Relaxed structures from a DFT study of gaseous CoH(CO)3; name: tricarbonylhydridocobalt

They can include metastable forms and fragments. An ion may have rearranged or come apart. Learned potentials proposed many of the starting structures.

The neutral form of CoH(CO)3 (3 C, 1 Co, 1 H and 3 O atoms, singlet), relaxed in ωB97X-D3(BJ):
8
pbc="F F F"
Co 0.155 -0.01 -0.023
H 1.625 -0.209 -0.27
C -1.596 0.222 0.27
O -2.706 0.367 0.456
C 0.269 0.392 -1.756
O 0.42 0.629 -2.854
C 0.705 -0.527 1.591
O 1.128 -0.866 2.587

The cation of CoH(CO)3 (3 C, 1 Co, 1 H and 3 O atoms, charge +1, doublet), relaxed in ωB97X-D3(BJ):
8
pbc="F F F"
Co 0.187 -0.039 -0.034
H 1.607 -0.347 -0.286
C -1.692 0.368 0.302
O -2.767 0.6 0.497
C 0.323 0.366 -1.857
O 0.474 0.589 -2.942
C 0.738 -0.596 1.666
O 1.131 -0.941 2.654

The anion of CoH(CO)3 (3 C, 1 Co, 1 H and 3 O atoms, charge -1, doublet), relaxed in ωB97X-D3(BJ):
8
pbc="F F F"
Co -0.168 0.099 0.167
H 0.832 -0.48 -0.831
C -1.018 0.883 -1.167
O -1.489 1.344 -2.118
C 1.158 0.93 0.984
O 2.104 1.423 1.435
C -0.608 -1.541 0.649
O -0.812 -2.657 0.881
